Relaxed surfaces of Sr2Nb2O7 (P41212)

Miller indices refer to the conventional cell with roughly a = 7.5 Å, c = 10.6 Å. A slab's termination, or an adsorbate's site, needn't be the most stable one. Unless it was free, the lattice is the bulk crystal's, which may come from another functional.

A (212) slab (32 Nb, 112 O and 32 Sr atoms), relaxed in r2SCAN+rVV10 with the first 67 atoms held:
176
Lattice="12.9976 0 0 -4.3674 16.2713 0 0 0 26.9543" pbc="T T F"
Nb 0.969 10.77 11.343
O 10.478 5.213 11.435
O -0.35 9.278 11.433
O 4.803 10.89 11.621
O 6.958 14.951 11.627
O 3.991 4.343 11.786
O 6.15 8.414 11.798
Nb -2.273 9.072 11.915
Sr -0.065 0.848 11.969
Sr 6.433 0.861 11.964
O 7.508 2.897 11.969
Nb 4.226 8.896 11.986
O 0.991 15.096 11.959
O 2.357 9.577 12.134
O 4.503 13.644 12.138
O 1.541 3.025 12.308
O 3.696 7.102 12.308
O 8.857 8.695 12.507
O -1.984 12.756 12.496
Nb 7.53 7.211 12.59
Nb 5.394 15.359 12.622
Sr 1.005 7.244 12.672
Sr -1.179 15.379 12.672
O 3.997 1.733 12.856
O 6.142 5.804 12.858
O -1.693 7.388 13.044
O 0.467 11.463 13.037
O 10.483 0.847 13.22
O -0.357 4.912 13.208
Nb 4.274 5.42 13.44
Nb 10.773 5.596 13.368
O 7.482 11.599 13.396
Sr 2.066 13.644 13.385
Sr 8.565 13.63 13.391
O -3.35 15.663 13.386
O 8.849 6.081 13.569
O -1.979 10.149 13.565
O 10.193 3.603 13.737
O 3.665 15.816 13.737
O 2.35 5.207 13.911
O 4.508 9.281 13.922
Sr 7.495 3.759 14.104
Sr 5.311 11.895 14.104
Nb 0.969 3.793 14.186
Nb -1.262 11.915 14.155
O -0.35 2.301 14.275
O 6.111 14.507 14.278
O 4.803 3.913 14.463
O 6.958 7.974 14.47
O 6.15 1.437 14.641
O -0.376 13.637 14.629
Nb 4.226 1.919 14.829
Nb 10.724 2.094 14.758
O 0.991 8.119 14.802
Sr 8.565 10.142 14.812
Sr 2.066 10.155 14.807
O 3.141 12.191 14.812
O 2.357 2.599 14.977
O 4.503 6.666 14.981
O 3.696 0.125 15.151
O -2.826 12.319 15.151
O 11.014 5.778 15.339
Nb 7.53 0.233 15.433
O 8.857 1.717 15.35
Sr 1.005 0.266 15.515
Sr -1.179 8.402 15.515
Nb 5.394 8.381 15.465
O 3.133 9.036 7.218
O 6.325 2.534 7.449
O -1.19 9.297 7.535
Sr -0.182 11.286 7.613
O 1.023 13.08 7.63
O 1.339 0.621 7.781
Nb 8.129 2.932 7.972
O 8.096 13.74 8.042
O 9.065 1.352 8.184
Sr 11.98 1.052 8.289
O 8.858 7.014 8.342
Sr 9.596 9.537 8.336
O 3.981 0.204 8.399
O -2.42 11.903 8.625
Nb 5.381 1.342 8.67
Nb 3.161 9.785 8.783
O 11.359 5.675 8.862
O 4.024 11.45 8.901
O 5.396 5.691 8.988
Sr 6.522 7.684 9.004
O 6.129 15.455 8.968
Sr -0.248 7.848 9.106
O 7.426 9.751 9.078
O 6.697 0.156 9.197
O 8.698 4.201 9.169
Nb -2.342 16.068 9.203
Nb 4.372 15.854 9.317
O 1.385 9.944 9.389
O 3.721 14.16 9.502
Nb 9.795 6.147 9.638
O 2.37 3.543 9.745
Sr 1.063 14.077 9.717
Nb 7.639 14.054 9.675
Sr 3.257 5.922 9.797
O -4.128 15.685 9.847
O -1.67 14.319 9.878
O 4.044 8.576 9.991
O 6.154 12.792 10.081
O 4.949 2.23 10.195
O 11.84 2.232 10.214
Nb -2.227 12.46 10.314
O 1.076 6.438 10.402
O 10.505 7.865 10.354
O -0.307 11.894 10.375
Sr -0.118 4.396 10.54
Nb 4.361 12.416 10.569
O 2.406 0.866 10.708
Sr 6.403 4.466 10.672
O 8.883 12.98 10.711
O 7.979 6.488 10.93
O -2.827 10.561 10.909
O 2.364 12.136 11.044
O 8.844 0.163 11.06
Nb 3.02 2.738 11.229
Sr 7.475 10.733 11.181
Sr 9.766 2.729 11.358
O -0.272 10.895 15.682
O 11.41 0.446 15.834
O 0.496 4.456 15.847
O 1.747 15.149 15.771
O 6.173 10.197 15.98
O 8.303 14.276 16.088
Sr 8.75 6.551 16.25
Nb -0.117 14.657 16.257
O 4.414 15.321 16.332
O 10.92 3.028 16.411
O 7.442 4.54 16.364
Nb 6.407 14.995 16.378
O 9.588 8.782 16.514
Sr 1.823 6.717 16.553
O 3.7 8.967 16.56
O 5.891 12.962 16.641
O -1.989 14.595 16.745
O 4.468 2.442 16.803
Sr 5.188 5.014 16.862
Sr 3.181 13.136 16.956
Nb -3.464 13.207 17.129
Nb -1.266 5.011 17.213
O 6.098 7.575 17.172
O 8.296 11.681 17.261
O 0.491 13.26 17.337
O 7.136 1.11 17.376
O -0.483 6.639 17.382
Sr 8.722 3.157 17.535
Nb -0.176 11.245 17.522
Nb 6.325 11.335 17.451
Sr 1.907 3.331 17.653
O 3.153 5.223 17.722
O -1.915 12.013 17.806
O 1.128 1.007 17.941
O 10.02 5.197 17.91
O 1.838 11.017 17.853
Nb 5.38 1.27 17.997
O 0.056 15.91 17.956
Sr 11.892 1.478 18.14
O 6.55 15.419 18.112
Nb 3.074 9.534 18.25
O 4.645 11.198 18.228
O -0.719 9.734 18.271
O -0.403 3.817 18.389
Sr 9.754 9.895 18.443
O 1.867 8.329 18.532
O 7.111 9.953 18.811
O -3.701 13.888 18.761
Nb 6.133 8.338 18.969
Sr -2.138 15.658 19.013
O 4.399 8.805 19.537
O 5.321 1.985 19.585
O 6.991 7.274 20.023

A (212) slab (32 Nb, 112 O and 32 Sr atoms), relaxed in r2SCAN+rVV10 with the first 64 atoms held:
176
Lattice="12.9976 0 0 -4.3674 16.2713 0 0 0 26.7747" pbc="T T F"
O 4.803 3.913 11.441
O 6.958 7.974 11.447
O 6.15 1.437 11.618
O -0.376 13.637 11.606
Nb 10.724 2.094 11.736
Nb 4.226 1.919 11.807
O 0.991 8.119 11.78
Sr 8.565 10.142 11.79
Sr 2.066 10.155 11.784
O 3.141 12.191 11.79
O 2.357 2.599 11.955
O 4.503 6.666 11.959
O 3.696 0.125 12.128
O -2.826 12.319 12.128
O 8.857 1.717 12.328
O 11.014 5.778 12.317
Nb 7.53 0.233 12.41
Nb 5.394 8.381 12.442
Sr 1.005 0.266 12.492
Sr -1.179 8.402 12.492
O -0.371 11.027 12.676
O 1.775 15.098 12.679
O 11.304 0.411 12.864
O 0.467 4.485 12.858
O 6.116 10.141 13.041
O 8.273 14.206 13.028
O 7.482 4.622 13.216
Sr 2.066 6.667 13.206
Sr 8.565 6.653 13.211
O 9.647 8.685 13.206
Nb 6.405 14.89 13.188
Nb -0.094 14.714 13.26
O 11.019 3.171 13.386
O 4.482 15.375 13.389
O 3.665 8.838 13.558
O 5.825 12.897 13.558
O 4.508 2.304 13.742
O -2.018 14.501 13.732
Sr 5.311 4.918 13.925
Sr 3.127 13.053 13.925
Nb -1.262 4.938 13.975
Nb -3.398 13.087 14.006
O 6.111 7.53 14.098
O 8.28 11.595 14.096
O 6.958 0.997 14.29
O 0.436 13.207 14.284
O -0.376 6.66 14.449
O 1.782 10.731 14.461
O 0.991 1.141 14.622
Sr 2.066 3.178 14.627
Sr 8.565 3.164 14.633
O 3.141 5.213 14.632
Nb -0.142 11.212 14.65
Nb 6.357 11.388 14.578
O -2.01 11.893 14.797
O 0.135 15.96 14.801
O 10.171 5.342 14.971
O -0.671 9.419 14.971
O 4.489 11.011 15.17
O 6.646 15.072 15.159
Nb 5.394 1.404 15.285
Sr 11.818 1.424 15.335
Nb 3.163 9.527 15.253
Sr 9.635 9.56 15.335
O 3.044 1.883 7.109
O 1.183 11.379 7.052
O 9.924 10.044 7.686
O 8.134 6.6 7.839
Sr 7.456 10.324 8.142
O 8.951 0.187 8.163
O -0.475 9.086 8.298
Sr 9.607 2.588 8.362
O 4.849 10.57 8.397
O 10.576 4.854 8.456
Nb 0.857 10.434 8.452
Nb 3.102 2.718 8.634
O 3.952 4.385 8.69
O 7.11 15.064 8.728
Sr 6.599 0.738 8.816
O 6.103 8.295 8.797
O 7.458 2.812 8.879
O 1.021 15.137 8.872
Nb -2.376 9.107 9.022
O 2.345 9.377 9.01
Sr -0.23 0.889 9.083
Nb 4.379 9.014 9.145
O 1.341 2.898 9.273
O 3.652 7.067 9.322
O 4.511 13.722 9.256
Nb 7.6 7.045 9.415
Nb 5.4 15.323 9.385
Sr 1.007 7.1 9.645
O 8.821 8.64 9.617
O -2.039 12.89 9.581
Sr -1.103 15.232 9.664
O 4.044 1.554 9.833
O -1.741 7.321 9.824
O 6.143 5.737 9.88
O 0.501 11.516 9.983
Nb 10.692 5.488 10.106
O 7.537 11.517 10.088
O 10.555 0.967 10.2
Sr 2.214 13.628 10.183
O -3.285 15.789 10.238
O -0.326 4.97 10.26
Nb 4.323 5.529 10.275
Sr 8.518 13.68 10.332
O -2.022 10.166 10.547
O 8.827 5.967 10.555
O 10.127 3.591 10.759
O 3.631 15.859 10.757
O 2.318 5.178 10.868
Sr 5.336 12.044 10.879
Sr 7.387 3.783 11.015
O 4.464 9.44 10.972
Nb -1.315 12.029 10.99
Nb 0.93 3.85 11.114
O -0.339 2.285 11.305
O 6.173 14.503 11.333
O 1.786 8.053 15.549
O -0.257 3.901 15.621
O 7.02 9.757 15.746
O 9.145 13.817 15.686
O 6.134 3.231 15.831
O 8.258 7.27 15.91
Nb -0.085 7.906 16.033
Sr -2.267 15.817 15.962
Sr 4.374 15.874 15.969
Nb 6.37 8.037 16.139
O 3.109 13.963 16.141
O 4.38 8.298 16.256
O 6.566 12.418 16.275
O 9.641 1.843 16.429
O 3.61 1.954 16.477
O 5.801 5.936 16.499
O -1.995 7.525 16.544
O 0.033 11.525 16.605
Sr 3.126 6.139 16.696
Nb 9.559 6.266 16.852
Sr 0.887 14.014 16.857
Nb 7.3 14.114 16.915
O 6.112 0.671 17.038
O 8.247 4.659 17.02
O 2.813 10.286 17.125
Nb 6.385 4.376 17.25
O 0.489 6.183 17.183
O 8.342 16.092 17.325
Nb -0.165 4.456 17.358
Sr -2.418 12.544 17.395
O -1.242 14.523 17.545
O 0.014 8.989 17.568
O 11.064 4.886 17.696
O 1.765 3.875 17.838
O 9.777 10.257 17.788
Sr 4.206 12.646 17.78
O 5.793 14.675 17.761
O 6.436 8.235 17.947
Nb 3.248 2.673 18.116
O 4.522 4.133 18.054
Nb 1.283 10.704 18.12
Sr 7.413 10.812 18.124
O 8.285 13.236 18.199
Sr 9.615 2.954 18.341
O 12.26 2.643 18.394
O 9.332 6.798 18.543
Nb 0.119 1.011 18.629
O 1.709 12.4 18.608
O 7.038 3.044 18.714
O 1.909 1.338 18.837
Nb 6.192 1.35 18.824
Sr -2.086 8.641 18.786
Sr 4.199 9.122 18.881
O 5.289 10.961 19.005
O 4.419 1.775 19.39
O 1.699 9.713 19.572
O 7.154 0.334 19.836

A (211) slab (32 Nb, 112 O and 32 Sr atoms), relaxed in r2SCAN+rVV10 with the first 88 atoms held:
176
Lattice="12.9976 0 0 -4.2628 14.406 0 0 0 29.6561" pbc="T T F"
O 4.581 3.874 11.927
O 3.775 6.583 11.922
O 2.467 11.071 11.921
O 1.641 13.776 11.912
Sr 2.145 2.644 12.13
Sr 8.643 2.636 12.117
Sr 1.083 6.247 12.12
Nb 7.608 6.322 12.074
Sr 0.013 9.839 12.117
Sr 6.512 9.847 12.13
Sr -1.057 13.44 12.127
Nb 5.415 13.364 12.173
O -0.298 1.416 12.325
O -1.615 5.903 12.323
O -2.436 8.605 12.32
O -3.748 13.11 12.336
O 8.351 0.106 13.118
O 6.189 1.904 13.127
O 7.037 4.592 13.134
O 6.228 7.299 13.133
O 4.075 9.109 13.135
O 4.913 11.806 13.132
O 1.07 4.287 13.33
O -1.07 11.474 13.325
O 8.935 6.645 13.525
O 6.795 13.866 13.524
Nb 4.304 7.192 13.639
Sr 11.897 3.63 13.726
Nb 5.473 3.676 13.697
Sr 9.757 10.823 13.732
Nb 8.719 14.365 13.657
Nb 6.484 0.059 13.819
Nb 10.803 7.291 13.801
Nb 3.184 10.777 13.76
O 1.853 0.596 13.941
O -0.271 7.801 13.926
O 9.726 2.972 14.122
O 7.587 10.173 14.139
O 3.744 2.65 14.33
O 4.587 5.345 14.334
O 2.436 7.157 14.335
O 1.62 9.86 14.321
O 2.462 12.55 14.32
O 0.298 14.346 14.33
O 12.405 1.35 15.133
O 11.097 5.838 15.132
O 10.271 8.543 15.123
O 8.948 13.048 15.138
Sr 9.713 1.014 15.331
Nb 3.241 1.089 15.285
Sr 2.144 4.614 15.341
Sr 8.643 4.607 15.328
Sr 7.573 8.207 15.337
Sr 0.013 11.809 15.328
Sr 6.512 11.817 15.341
Nb 1.048 8.132 15.384
O 7.015 0.671 15.534
O 6.194 3.372 15.531
O 4.882 7.877 15.547
O 4.07 10.589 15.536
O 1.861 2.067 16.344
O -0.292 3.876 16.346
O 0.545 6.573 16.342
O -0.279 9.279 16.329
O -2.441 11.077 16.337
O -1.593 13.765 16.344
O 7.561 6.241 16.536
O 5.437 13.461 16.541
O 4.568 1.412 16.736
O 2.428 8.633 16.735
Nb -0.063 1.959 16.85
Sr 5.39 5.59 16.943
Nb 4.352 9.133 16.868
Nb -3.157 12.85 16.908
Sr 3.267 12.804 16.937
Nb 6.435 2.058 17.012
Nb -1.184 5.544 16.971
Nb -2.146 9.232 17.029
O 8.359 2.568 17.137
O 6.221 9.769 17.152
O 3.219 4.94 17.35
O 1.096 12.146 17.333
O 0.219 0.112 17.545
O 11.066 1.924 17.546
O 10.25 4.627 17.532
O -1.906 7.317 17.53
O 8.928 9.113 17.541
O 8.111 11.823 17.541
O 1.373 4.164 7.424
O -1.154 12.452 7.649
O 5.371 13.334 7.578
Sr 6.148 11.475 8.34
O 8.499 11.96 8.747
Sr 1.829 0.36 8.784
O 8.639 8.902 8.829
Sr 8.511 0.29 8.85
Nb 0.924 4.209 9.091
Sr 7.388 4.31 9.061
Sr 6.447 7.827 9.115
O 5.021 3.92 9.192
O 4.224 6.685 9.224
Nb -1.158 11.573 9.173
O 1.993 13.754 9.2
O -0.593 5.26 9.538
O -1.775 9.805 9.517
O 0.366 2.458 9.582
O 5.445 9.642 9.845
O 7.616 2.332 9.893
O 10.368 7.015 9.9
O 8.415 14.388 9.959
O 0.431 11.703 10.189
O -2.307 12.651 10.156
O 2.344 4.636 10.285
Nb 4.34 5.217 10.307
Nb 9.69 8.854 10.27
Sr 5.361 1.716 10.537
Nb 8.607 12.324 10.48
O 3.097 0.985 10.561
Sr 3.269 8.739 10.587
Nb 2.207 12.644 10.619
Nb 11.868 1.517 10.68
Nb 10.814 5.383 10.681
O 6.303 5.817 10.687
O 4.118 12.977 10.721
O 11.033 3.333 10.832
O 1.126 8.196 10.91
O 10.208 0.691 11.003
O 8.9 5.076 10.995
O 8.927 10.537 11.145
O 6.772 12.368 11.07
O 8.031 7.894 11.153
O 6.726 0.456 18.315
O 5.896 3.27 18.271
O 4.554 7.787 18.402
O 3.759 10.594 18.41
Sr 8.749 6.473 18.475
Sr 6.589 13.944 18.464
O 0.682 2.507 18.643
Sr 0.938 10.17 18.607
Nb 7.842 10.297 18.555
O -0.421 5.382 18.696
Sr 1.88 6.398 18.698
O -1.642 9.757 18.703
O -2.503 12.615 18.653
Sr -0.064 13.656 18.682
Sr 3.292 3.039 18.789
Nb 9.652 2.978 18.753
O 9.239 1.221 19.504
O 8.293 4.139 19.454
O 7.142 8.463 19.494
O 6.281 11.384 19.5
O 1.031 8.205 19.826
O 10.996 3.545 19.913
O 8.968 10.627 19.881
Nb 5.545 7.81 19.971
Nb 4.575 11.097 19.975
Nb 7.381 0.381 20.071
O 3.236 0.994 20.059
Nb 0.045 3.555 20.073
O 5.988 6.035 20.072
O -0.251 11.692 20.095
Sr 1.107 0.209 20.246
O 4.108 12.9 20.197
Sr -1.055 7.823 20.307
O 1.526 4.563 20.384
Nb -2.001 11.251 20.503
Nb 6.54 4.004 20.642
O 4.765 3.561 20.836
O 6.989 2.008 20.888
O 4.739 9.377 20.887
O 1.713 13.988 20.855
O 0.116 2.24 21.29
O -1.853 9.729 21.485
O -2.612 12.651 21.495
Sr 4.598 1.375 21.793
O 7.062 4.525 22.197

A (201) slab (24 Nb, 84 O and 24 Sr atoms), relaxed in r2SCAN+rVV10 with the first 66 atoms held:
132
Lattice="7.5343 0 0 0 22.4822 0 0 0 28.9404" pbc="T T F"
O 5.649 21.162 11.923
O 0.478 3.532 12.141
O 3.299 3.54 12.143
Sr 5.651 4.947 12.138
O 0.47 6.344 12.136
O 3.287 6.352 12.137
Sr 5.651 16.187 12.138
Nb 1.883 4.94 12.244
Nb 1.884 16.126 12.224
O 5.653 11.204 12.379
O 1.89 11.81 12.595
O 1.89 1.176 12.806
Nb 3.672 1.79 13.023
Nb 7.44 1.846 13.042
O 4.235 8.843 13.035
O 7.057 8.836 13.031
Sr 0.007 13.059 13.032
Sr 3.775 13.059 13.032
O 0.468 17.275 13.03
O 3.289 17.282 13.034
O 5.657 2.46 13.259
O 5.657 14.309 13.47
O 1.886 14.915 13.685
Nb 5.651 9.993 13.84
Nb 5.65 21.178 13.821
O 4.245 0.104 13.923
O 7.066 0.096 13.922
Sr 1.884 9.931 13.927
O 4.237 19.774 13.929
O 7.055 19.766 13.928
Sr 1.884 21.172 13.927
O 1.882 4.956 14.142
O 5.644 5.562 14.357
O 5.644 17.408 14.577
O 0.48 2.595 14.799
O 3.297 2.602 14.803
Sr 3.76 6.807 14.807
Sr 7.527 6.807 14.807
O 4.247 11.02 14.815
O 7.064 11.013 14.811
Nb 3.862 18.021 14.797
Nb 0.095 18.076 14.817
O 1.877 18.689 15.037
O 1.877 8.052 15.257
O 5.649 8.658 15.472
Sr 5.651 3.684 15.687
O 0.478 13.51 15.691
O 3.299 13.518 15.692
Sr 5.651 14.925 15.687
O 0.47 16.323 15.685
O 3.287 16.331 15.686
Nb 1.884 3.622 15.774
Nb 1.883 14.919 15.794
O 5.653 21.182 15.929
O 1.89 21.788 16.144
O 1.89 11.155 16.355
Sr 0.007 0.556 16.582
Sr 3.775 0.556 16.582
O 0.468 4.772 16.579
O 3.289 4.779 16.583
Nb 3.672 11.769 16.572
Nb 7.44 11.825 16.591
O 4.235 18.822 16.584
O 7.057 18.815 16.58
O 5.657 12.439 16.808
O 5.657 1.805 17.019
O 0.441 5.609 7.813
O 3.332 5.612 7.814
Sr 5.654 6.489 8.534
Nb 1.885 6.174 8.717
O 5.656 1.488 8.949
O 1.89 2.007 9.092
Sr 3.843 3.073 9.421
Sr 7.471 3.076 9.412
O 0.468 7.674 9.537
O 3.291 7.678 9.54
O 4.168 21.489 9.627
O 7.122 21.475 9.624
O 5.656 4.687 9.842
Nb 5.65 0.012 10.066
O 1.885 5.022 10.223
Sr 1.87 22.473 10.248
O 5.644 18.082 10.792
O 5.647 7.766 10.974
Sr 3.912 19.52 11.11
Sr 7.381 19.513 11.114
O 7.095 1.152 11.349
Nb 0.087 7.976 11.314
Nb 3.679 7.982 11.315
O 4.236 1.158 11.362
O 0.453 15.348 11.356
O 3.322 15.355 11.361
O 1.878 8.707 11.648
O 1.879 20.438 11.662
O 1.885 2.547 17.288
Nb 5.648 8.778 17.3
Nb 5.651 19.852 17.255
Sr 1.896 19.82 17.365
Sr 1.868 8.709 17.491
O 7.078 10.137 17.62
O 4.224 10.15 17.613
O 1.881 15.01 17.644
O 7.023 7.435 17.74
O 4.271 7.443 17.754
O 5.651 15.578 17.962
Nb 0.08 5.504 18.24
Nb 3.681 5.509 18.244
O 5.648 5.132 18.292
O 4.17 21.057 18.295
O 7.137 21.053 18.292
Sr 0.038 16.668 18.4
Sr 3.725 16.659 18.402
O 1.877 6.341 18.577
O 1.884 18.16 19.027
O 5.65 18.739 18.967
Sr 5.654 2.49 19.248
O 0.415 4.054 19.341
O 3.347 4.059 19.344
O 0.427 1.212 19.417
O 3.346 1.215 19.421
Nb 1.884 2.513 19.658
Nb 3.854 21.804 19.941
Nb 7.452 21.801 19.938
O 1.886 21.457 20.107
O 5.654 0.137 20.2
Nb 5.651 18.768 20.856
Sr 1.884 18.906 21.129
O 7.053 20.45 21.135
O 4.253 20.452 21.137
O 4.207 17.761 21.244
O 7.095 17.76 21.242
O 1.881 2.621 21.371
